Relaxed structures from a DFT study of interstitial H in amorphous In-Ga-Zn oxide (In:Ga:Zn = 2:2:1)

They can include metastable forms and reference structures, such as a clean host or a free molecule. Learned potentials proposed many of the starting structures, and made any amorphous part.

A periodic cell (Ga28HIn28O98Zn14, charge -1), relaxed in HSE06:
169
Lattice="12.9777 0 0 0 12.9777 0 0 0 12.9777" pbc="T T T"
O 7.743 7.921 0.144
O 5.325 5.7 0.164
Ga 6.125 11.108 0.301
Zn 4.921 3.687 0.411
O 5.958 12.928 0.435
Zn 2.151 2.45 0.539
In 3.45 6.575 0.51
In 10.844 5.318 0.587
O 9.486 3.784 0.661
Ga 9.566 8.007 0.655
In 12.49 10.081 0.752
O 1.709 9.987 0.861
O 3.263 0.955 1.05
O 10.19 9.75 0.999
O 12.678 12.336 1.035
O 9.049 0.879 1.12
O 4.618 10.264 1.114
O 7.781 10.997 1.141
Ga 0.606 6.722 1.529
In 6.677 6.773 1.536
O 9.671 6.601 1.842
O 12.547 8.19 1.811
O 12.457 5.312 1.893
In 7.269 0.234 2.129
O 4.791 7.479 2.086
O 2.254 6.274 2.232
O 1.647 3.195 2.277
In 9.577 2.552 2.382
O 4.692 3.619 2.355
Zn 3.808 0.135 2.637
O 11.666 2.516 2.581
O 7.246 5.189 2.662
Ga 4.557 9.206 2.674
Ga 1.832 10.276 2.714
Zn 9.39 10.666 2.671
Ga 12.972 3.819 2.796
O 7.511 2.218 2.933
Ga 12.438 12.361 2.887
O 0.029 10.562 2.955
Ga 6.374 3.68 3.128
Ga 3.156 3.265 3.341
O 7.614 7.86 3.298
O 10.7 12.059 3.272
H 8.377 8.474 3.377
O 2.842 8.893 3.369
O 5.593 12.954 3.352
O 2.82 11.624 3.495
O 8.112 11.888 3.726
In 9.088 5.983 3.778
In 11.836 8.573 3.806
In 3.168 6.658 3.997
O 9.861 9.332 3.987
O 3.443 1.604 4.144
O 9.405 3.933 4.109
O 0.168 0.515 4.151
O 5.42 9.716 4.158
O 9.834 1.339 4.552
O 12.829 3.937 4.63
O 2.902 4.518 4.649
O 10.916 6.814 4.639
In 11.792 2.002 4.689
Zn 6.541 11.267 4.707
Ga 9.578 12.521 4.686
O 6.11 3.357 4.952
Zn 1.831 0.923 5.052
In 5.325 1.149 5.11
O 4.947 6.611 5.084
In 6.585 7.921 5.195
In 8.256 2.571 5.271
In 3.584 10.961 5.339
O 8 6.317 5.553
Ga 0.797 8.33 5.661
O 2.261 7.204 5.757
Zn 9.279 9.791 5.815
O 7.27 0.876 5.864
Zn 5.315 4.868 5.961
O 5.268 12.09 5.992
O 7.311 9.704 6.075
O 1.562 9.942 6.215
O 9.769 11.643 6.27
O 2.327 12.493 6.34
Ga 2.343 3.978 6.395
Ga 12.25 4.416 6.355
Ga 11.155 7.159 6.436
O 1.834 2.211 6.6
O 11.719 2.69 6.636
O 4.17 9.549 6.739
Zn 3.895 7.474 6.811
O 10.849 5.439 7.038
In 8.69 5.124 7.059
O 12.823 7.598 7.142
O 9.984 8.442 7.065
In 0.591 11.526 7.07
O 12.05 12.787 7.112
O 8.739 3.121 7.228
O 0.874 4.878 7.166
O 4.859 1.552 7.283
O 3.889 4.427 7.252
O 5.801 7.629 7.439
In 6.57 0.301 7.745
O 6.478 4.82 7.702
In 6.025 9.755 7.795
In 2.999 0.87 7.909
Ga 10.328 12.482 7.921
In 12.518 1.645 8.186
In 2.77 9.768 8.261
In 5.208 3.272 8.543
In 1.073 6.473 8.52
O 8.524 12.905 8.454
Ga 6.416 6.41 8.63
Ga 9.142 8.169 8.63
O 8.306 6.451 8.659
O 2.822 7.627 8.657
O 0.955 10.517 8.902
O 6.277 11.559 8.937
O 1.218 0.611 9.001
O 10.699 1.068 9
O 3.394 11.942 8.956
In 8.956 2.196 9.116
O 7.753 9.274 9.099
O 6.771 1.933 9.303
O 10.444 11.123 9.288
O 4.522 9.618 9.492
O 3.245 2.546 9.633
O 12.881 2.98 9.754
In 8.3 11.311 9.839
O 10.084 3.865 10.002
O 10.163 7.509 9.967
O 4.965 4.655 10.135
O 1.895 5.209 10.219
Zn 9.435 5.667 10.245
Ga 4.791 11.389 10.218
O 12.905 6.941 10.282
O 5.982 7.177 10.317
Zn 4.037 7.891 10.262
In 1.697 11.925 10.25
Zn 1.484 2.085 10.375
Ga 3.3 4.106 10.661
Ga 11.414 11.179 10.827
O 4.912 0.175 10.909
Ga 11.516 3.162 10.939
Ga 11.563 7.943 11.03
In 7.136 8.698 11.224
O 12.886 12.213 11.169
In 6.659 1.1 11.424
O 8.651 2.054 11.351
Zn 6.149 5.471 11.406
Ga 0.587 5.634 11.431
O 8.87 9.841 11.378
O 8.036 5.192 11.532
O 12.041 9.617 11.643
O 5.977 10.406 11.598
O 3.191 11.278 11.642
O 8.142 12.513 11.584
O 12.154 4.573 12.016
O 11.275 1.647 12.083
O 3.606 8.192 12.141
O 1.176 1.494 12.171
Ga 9.608 0.731 12.327
Ga 8.196 3.572 12.348
O 10.518 11.995 12.285
Ga 12.675 0.484 12.544
O 3.192 3.866 12.498
O 10.8 7.152 12.525
Zn 4.003 0.141 12.573
O 6.482 2.885 12.614
O 1.35 6.518 12.832
Ga 3.235 9.861 12.815
Ga 9.084 10.937 12.808

A periodic cell (Ga28In28O98Zn14), relaxed in r2SCAN:
168
Lattice="12.9777 0 0 0 12.9777 0 0 0 12.9777" pbc="T T T"
O 5.227 5.698 0.106
O 7.764 7.798 0.097
Ga 9.194 10.77 0.07
Ga 6.124 11.053 0.285
Zn 4.886 3.684 0.397
Zn 2.126 2.42 0.534
In 3.284 6.47 0.462
O 5.951 12.859 0.494
In 10.854 5.192 0.628
In 12.653 10.152 0.596
O 9.401 3.758 0.7
Ga 9.553 7.876 0.707
O 1.795 9.974 0.87
O 3.262 0.957 1.063
O 4.647 10.171 1.11
O 12.697 12.309 1.119
O 9.062 0.787 1.169
O 10.15 9.576 1.205
O 7.714 10.809 1.206
In 6.481 6.811 1.472
Ga 0.488 6.84 1.584
O 12.53 8.383 1.804
O 9.77 6.533 1.945
O 12.407 5.388 1.975
O 4.579 7.416 2.103
In 7.27 0.152 2.176
O 1.631 3.192 2.243
O 4.624 3.571 2.329
O 2.117 6.288 2.256
In 9.542 2.501 2.386
O 7.083 5.114 2.504
O 11.632 2.598 2.568
Zn 3.839 0.176 2.654
Ga 4.57 9.171 2.699
Ga 1.948 10.288 2.716
Ga 0.012 3.861 2.766
Zn 8.278 9.783 2.902
O 7.487 2.174 2.956
Ga 12.519 12.348 2.982
Ga 6.295 3.593 3.103
O 7.4 7.94 3.05
O 0.208 10.597 3.113
Ga 3.106 3.26 3.347
In 11.445 9.37 3.423
O 5.592 12.973 3.43
O 2.88 8.933 3.508
O 10.92 11.628 3.494
O 2.875 11.671 3.492
In 8.704 5.952 3.577
O 8.085 11.736 3.72
In 3.195 6.664 3.942
O 0.175 0.625 4.137
O 9.324 3.979 4.141
O 5.487 9.77 4.12
O 3.391 1.618 4.185
O 9.592 9.158 4.209
O 9.828 1.217 4.394
O 12.923 3.951 4.598
Ga 9.626 12.345 4.579
In 11.741 2.058 4.683
O 2.913 4.52 4.661
Zn 6.504 11.382 4.819
O 6.069 3.355 4.946
O 12.296 8.183 4.995
Zn 1.795 0.969 5.116
O 4.971 6.626 5.06
In 6.584 8.025 5.074
In 5.268 1.192 5.17
In 8.254 2.501 5.25
In 3.533 10.983 5.368
O 8.069 6.486 5.452
O 2.306 7.158 5.761
O 7.242 0.849 5.881
Zn 5.265 4.882 5.93
Ga 0.946 8.328 5.913
Zn 9.207 9.865 5.98
O 7.265 9.781 6.106
O 5.21 12.117 6.085
Ga 12.283 4.543 6.237
O 1.526 10.033 6.173
O 9.729 11.707 6.303
Ga 2.308 4.003 6.402
O 2.319 12.548 6.38
O 10.908 5.763 6.498
Ga 11.421 7.536 6.532
O 11.615 2.866 6.596
O 1.714 2.247 6.697
O 4.133 9.537 6.742
Zn 3.952 7.449 6.806
In 8.79 5.182 6.861
O 12.041 12.895 7.022
O 8.779 3.186 7.172
O 0.854 4.937 7.164
O 10.093 8.594 7.179
In 0.584 11.608 7.165
O 4.83 1.589 7.311
O 3.852 4.459 7.265
O 5.852 7.661 7.393
O 0.032 7.748 7.471
O 6.489 4.841 7.619
In 6.559 0.308 7.782
In 6.011 9.77 7.821
Ga 10.338 12.579 7.918
In 2.987 0.883 7.992
In 12.577 1.776 8.071
In 2.777 9.755 8.313
O 8.538 0.005 8.509
In 5.224 3.325 8.519
Ga 6.499 6.427 8.546
O 8.397 6.436 8.532
In 1.157 6.41 8.657
O 2.901 7.591 8.67
Ga 9.165 8.173 8.66
O 0.951 10.506 8.937
O 1.141 0.552 9.018
O 10.757 1.174 8.953
O 6.296 11.574 8.985
O 3.393 11.938 8.993
In 8.958 2.243 9.092
O 7.789 9.295 9.123
O 6.767 1.985 9.296
O 10.459 11.2 9.303
O 4.547 9.605 9.504
O 3.187 2.495 9.666
O 12.902 3.016 9.748
In 8.321 11.343 9.901
O 10.123 3.886 9.96
O 10.045 7.51 10.094
O 4.924 4.616 10.155
Zn 9.399 5.638 10.232
Zn 4.12 7.842 10.25
O 1.893 5.204 10.314
O 12.784 6.779 10.307
O 6.057 7.152 10.252
Ga 4.803 11.374 10.252
In 1.699 11.916 10.314
Zn 1.43 2.035 10.401
Ga 3.274 4.05 10.691
O 4.903 0.175 10.933
Ga 11.496 3.08 10.913
Ga 11.363 11.127 10.87
Ga 11.525 7.845 11.089
In 7.228 8.669 11.213
O 12.909 12.036 11.349
In 6.657 1.128 11.386
O 8.668 2.077 11.361
Zn 6.118 5.479 11.375
O 7.993 5.155 11.483
Ga 0.515 5.541 11.499
O 8.92 9.879 11.466
O 12.007 9.537 11.634
O 5.994 10.357 11.586
O 8.108 12.553 11.611
O 3.233 11.237 11.659
O 11.244 1.552 12.058
O 12.169 4.396 12.105
O 3.59 8.11 12.104
O 1.161 1.42 12.187
Ga 9.553 0.666 12.345
Ga 8.146 3.567 12.356
O 10.512 11.912 12.395
O 3.12 3.904 12.544
Zn 4.039 0.14 12.611
Ga 12.647 0.438 12.594
O 6.441 2.86 12.639
O 10.812 7.036 12.591
Ga 3.304 9.785 12.787
O 1.192 6.572 12.853
